Relaxed structures: Pnma CaZrO3(001) on F-43m CdTe(110)

2 cells of CaZrO3(001) on 3 of CdTe(110), with [010] along [1-1-2]; the film is strained by −0.1% and −2.0% in the plane and +1.0% along its normal. The learned potential PET-MAD placed the film on the substrate, for up to three pairs of terminations. DFT then relaxed up to 6 Å on each side of the interface, with the rest of the substrate held and the rest of the film rigid, and the same atoms of each slab alone.

The interface (28 Ca, 30 Cd, 84 O, 30 Te and 28 Zr atoms), relaxed in r2SCAN+rVV10:
200
Lattice="4.6152 6.5269 0 -9.2304 6.5269 0 0 0 56" pbc="T T F"
Te -4.618 5.041 7.203
Te -0.002 5.041 7.203
Te -4.618 11.568 7.203
Cd -2.311 3.733 8.009
Cd 2.304 3.733 8.009
Cd -2.311 10.26 8.009
Cd -4.616 6.459 9.623
Cd -0.001 6.459 9.623
Cd -4.616 12.986 9.623
Te -6.926 8.105 9.751
Te -2.31 8.105 9.751
Te 2.305 8.106 9.751
Cd -2.308 3.264 12.013
Cd 2.308 3.264 12.013
Te -4.615 4.895 12.013
Te 0 4.895 12.013
Cd -2.308 9.79 12.013
Te -4.615 11.422 12.013
Cd 0 0 14.321
Te -2.308 1.632 14.321
Cd -4.615 6.527 14.321
Cd 0 6.527 14.321
Te -6.923 8.159 14.321
Te -2.308 8.159 14.321
Cd -2.308 3.264 16.629
Cd 2.308 3.264 16.629
Te -4.615 4.895 16.629
Te 0 4.895 16.629
Cd -2.308 9.79 16.629
Te -4.615 11.422 16.629
Cd 0 0 18.936
Te -2.308 1.632 18.936
Cd -4.615 6.527 18.936
Cd 0 6.527 18.936
Te -6.923 8.159 18.936
Te -2.308 8.159 18.936
Cd -2.308 3.264 21.244
Cd 2.308 3.263 21.244
Te -4.615 4.895 21.244
Te 0 4.895 21.244
Cd -2.308 9.79 21.244
Te -4.615 11.422 21.244
Cd 0 0 23.552
Te -2.308 1.632 23.552
Cd -4.615 6.527 23.552
Cd 0 6.527 23.552
Te -6.923 8.159 23.552
Te -2.308 8.159 23.552
Cd -2.44 10.063 25.59
Cd -2.174 3.353 25.749
Te -4.56 4.804 25.726
Te -4.835 11.467 25.871
Te 0.129 4.937 26.01
Cd -6.907 9.522 26.071
Cd -0.203 7.029 27.942
Te -2.489 8.528 27.855
Cd -0.246 0.196 28.049
Cd -4.143 6.349 27.979
Te -6.756 7.59 28.149
Te -2.425 2.012 28.228
O -3.377 6.037 30.088
O 3.763 6.273 30.151
O -0.331 6.679 30.318
O -0.868 9.766 30.404
O 1.12 3.109 30.475
O -5.012 9.936 30.615
Ca 1.592 5.355 30.809
Ca -3.061 8.561 30.909
Ca -0.776 1.948 31.074
Ca -5.361 5.394 31.136
Zr -1.809 5.361 31.146
Zr 0.449 8.6 31.126
Zr -6.549 8.658 31.099
Zr -4.196 11.725 31.25
O -2.614 3.472 31.51
O -7.371 6.701 31.452
O 1.839 7.203 32.18
O -4.807 7.683 32.193
O -0.132 4.743 32.341
O -2.851 10.431 32.26
O -2.332 6.321 32.759
O -0.386 8.726 32.948
O -6.934 9.316 32.987
O -5.099 11.988 32.952
O -0.354 1.812 33.318
O -4.904 5.022 33.33
Zr 0.605 3.597 33.897
Ca -0.327 6.648 33.901
Zr -4.045 6.846 33.905
Zr 2.883 6.856 33.927
Ca -4.947 9.899 33.923
Zr -1.694 10.086 33.927
Ca -3.056 3.677 33.973
Ca -7.675 7.029 33.975
O 1.583 5.346 34.537
O -3.04 8.592 34.508
O -5.648 7.447 35.048
O -1.045 4.173 35.053
O 1.808 8.194 35.06
O -2.788 11.462 35.051
O 1.262 2.555 35.626
O -3.353 5.819 35.626
O 4.094 6.566 35.629
O -0.522 9.829 35.629
O -0.743 6.985 36.14
O -5.358 10.248 36.14
Ca -0.762 2.099 36.677
Zr -1.701 5.213 36.742
Ca -5.377 5.362 36.677
Zr -6.316 8.477 36.742
Zr 0.607 8.477 36.743
Zr -4.008 11.74 36.743
Ca 1.977 5.065 36.807
Ca -2.638 8.329 36.807
O -2.66 3.443 37.343
O -7.275 6.706 37.343
O -0.047 4.602 37.855
O 1.735 7.123 37.856
O -4.662 7.865 37.855
O -2.881 10.387 37.856
O -2.356 6.234 38.443
O -0.573 8.756 38.443
O -6.971 9.498 38.443
O -5.188 12.019 38.443
O -0.352 1.81 38.955
O -4.968 5.074 38.955
Ca -0.332 6.697 39.492
Ca -4.947 9.96 39.492
Zr 0.607 3.581 39.556
Ca -3.07 3.731 39.621
Zr -4.008 6.845 39.556
Zr 2.914 6.845 39.557
Ca -7.686 6.995 39.621
Zr -1.701 10.109 39.557
O 1.566 5.351 40.158
O -3.049 8.615 40.158
O -1.045 4.191 40.671
O -5.66 7.454 40.671
O 1.787 8.199 40.671
O -2.828 11.462 40.671
O 1.262 2.555 41.254
O -3.353 5.819 41.254
O 4.094 6.566 41.256
O -0.522 9.829 41.256
O -0.743 6.985 41.767
O -5.358 10.248 41.767
Ca -0.762 2.099 42.304
Ca -5.377 5.362 42.304
Ca 1.977 5.065 42.435
Zr -1.701 5.213 42.37
Ca -2.638 8.329 42.435
Zr -6.316 8.477 42.37
Zr 0.607 8.477 42.37
Zr -4.008 11.74 42.37
O -2.66 3.443 42.971
O -7.275 6.706 42.971
O -0.047 4.602 43.482
O 1.735 7.123 43.483
O -4.662 7.865 43.482
O -2.881 10.387 43.483
O -2.358 6.271 44.043
O -0.61 8.745 44.045
O -6.974 9.534 44.043
O -5.225 12.008 44.045
O -0.362 1.819 44.593
O -4.978 5.082 44.593
Ca -0.311 6.676 45.075
Ca -4.926 9.94 45.075
Zr 0.637 3.561 45.209
Ca -3.089 3.747 45.209
Zr -3.978 6.824 45.209
Zr 2.944 6.824 45.21
Ca -7.704 7.01 45.209
Zr -1.671 10.087 45.21
O 1.539 5.369 45.82
O -3.076 8.633 45.82
O -1.079 4.347 46.166
O -5.694 7.611 46.166
O 1.629 8.18 46.167
O -2.986 11.443 46.167
O 1.35 2.592 46.85
O -3.265 5.856 46.85
O 4.092 6.474 46.853
O -0.523 9.737 46.853
Zr -1.542 5.013 47.97
O -0.767 7.001 47.989
Zr -6.157 8.277 47.97
Zr 0.848 8.395 47.971
O -5.382 10.265 47.989
Zr -3.767 11.659 47.971
Ca 1.92 5.104 48.067
Ca -2.695 8.367 48.067
Ca -0.341 1.805 48.287
Ca -4.956 5.069 48.287
O -3.044 3.715 48.63
O -7.659 6.979 48.63
O -0.035 4.116 48.809
O 2.196 7.274 48.812
O -4.65 7.38 48.809
O -2.419 10.537 48.812

The strained slab of Pnma CaZrO3(001) alone (28 Ca, 84 O and 28 Zr atoms), relaxed in r2SCAN+rVV10:
140
Lattice="4.6152 6.5269 0 -9.2304 6.5269 0 0 0 32" pbc="T T F"
O 1.255 3.056 6.74
O -3.362 6.319 6.741
O 3.631 6.422 6.744
O -0.984 9.684 6.743
O -0.353 6.714 6.921
O -4.968 9.979 6.921
Ca 1.555 5.365 7.274
Ca -3.06 8.629 7.274
Ca -0.705 2.072 7.492
O -2.638 3.434 7.548
Ca -5.321 5.334 7.492
O -7.252 6.698 7.547
Zr -1.858 5.419 7.577
Zr 0.366 8.565 7.577
Zr -6.473 8.683 7.577
Zr -4.249 11.83 7.577
O -0.148 4.577 8.707
O 1.726 7.231 8.71
O -4.763 7.841 8.708
O -2.887 10.496 8.709
O -2.324 6.099 9.377
O -0.433 8.777 9.376
O -6.939 9.363 9.377
O -5.046 12.042 9.377
O -0.324 1.798 9.734
O -4.938 5.061 9.734
Zr 0.581 3.608 10.349
Ca -0.308 6.684 10.337
Zr -4.035 6.872 10.349
Zr 2.886 6.87 10.348
Ca -4.923 9.948 10.337
Zr -1.729 10.134 10.348
Ca -3.095 3.76 10.493
Ca -7.711 7.023 10.494
O 1.582 5.346 10.959
O -3.033 8.609 10.959
O -1.044 4.165 11.506
O -5.66 7.428 11.506
O 1.82 8.217 11.507
O -2.795 11.481 11.507
O 1.262 2.563 12.071
O -3.354 5.827 12.071
O 4.093 6.573 12.073
O -0.522 9.837 12.073
O -0.744 6.993 12.585
O -5.359 10.256 12.585
Ca -0.763 2.107 13.121
Ca -5.378 5.37 13.121
Zr -1.701 5.221 13.187
Zr -6.317 8.485 13.187
Zr 0.606 8.485 13.188
Zr -4.009 11.748 13.188
Ca 1.977 5.073 13.252
Ca -2.638 8.337 13.252
O -2.661 3.451 13.788
O -7.276 6.714 13.788
O -0.048 4.61 14.299
O 1.734 7.131 14.301
O -4.663 7.873 14.299
O -2.881 10.394 14.301
O -2.356 6.242 14.887
O -0.574 8.764 14.888
O -6.972 9.506 14.887
O -5.189 12.027 14.888
O -0.353 1.818 15.4
O -4.968 5.081 15.4
Ca -0.333 6.705 15.936
Ca -4.948 9.968 15.936
Zr 0.606 3.589 16.001
Zr -4.009 6.853 16.001
Zr 2.914 6.853 16.002
Zr -1.702 10.117 16.002
Ca -3.071 3.739 16.066
Ca -7.686 7.002 16.066
O 1.565 5.359 16.603
O -3.05 8.623 16.603
O -1.046 4.199 17.116
O -5.661 7.462 17.116
O 1.786 8.206 17.116
O -2.829 11.47 17.116
O 1.262 2.563 17.698
O -3.354 5.827 17.698
O 4.093 6.573 17.701
O -0.522 9.837 17.701
O -0.744 6.993 18.212
O -5.359 10.256 18.212
Ca -0.763 2.107 18.749
Ca -5.378 5.37 18.749
Zr -1.701 5.221 18.814
Zr -6.317 8.485 18.814
Zr 0.606 8.485 18.815
Zr -4.009 11.748 18.815
Ca 1.977 5.073 18.88
Ca -2.638 8.337 18.88
O -2.661 3.451 19.416
O -7.276 6.714 19.416
O -0.048 4.61 19.927
O 1.734 7.131 19.928
O -4.663 7.873 19.927
O -2.881 10.394 19.928
O -2.359 6.278 20.488
O -0.61 8.752 20.489
O -6.974 9.542 20.488
O -5.226 12.016 20.489
O -0.363 1.826 21.038
O -4.978 5.09 21.038
Ca -0.312 6.684 21.519
Ca -4.927 9.948 21.519
Zr 0.636 3.568 21.654
Ca -3.089 3.755 21.654
Zr -3.979 6.832 21.654
Zr 2.944 6.832 21.655
Ca -7.705 7.018 21.654
Zr -1.672 10.095 21.655
O 1.538 5.377 22.264
O -3.077 8.641 22.264
O -1.08 4.355 22.611
O -5.695 7.619 22.611
O 1.628 8.188 22.612
O -2.987 11.451 22.612
O 1.35 2.6 23.295
O -3.266 5.864 23.295
O 4.092 6.482 23.298
O -0.524 9.745 23.298
Zr -1.543 5.021 24.415
O -0.768 7.009 24.434
Zr -6.158 8.285 24.415
Zr 0.848 8.403 24.416
O -5.383 10.272 24.434
Zr -3.768 11.666 24.416
Ca 1.919 5.112 24.512
Ca -2.696 8.375 24.512
Ca -0.341 1.813 24.732
Ca -4.956 5.077 24.732
O -3.044 3.723 25.075
O -7.66 6.987 25.075
O -0.036 4.124 25.254
O 2.196 7.282 25.257
O -4.651 7.387 25.254
O -2.42 10.545 25.257
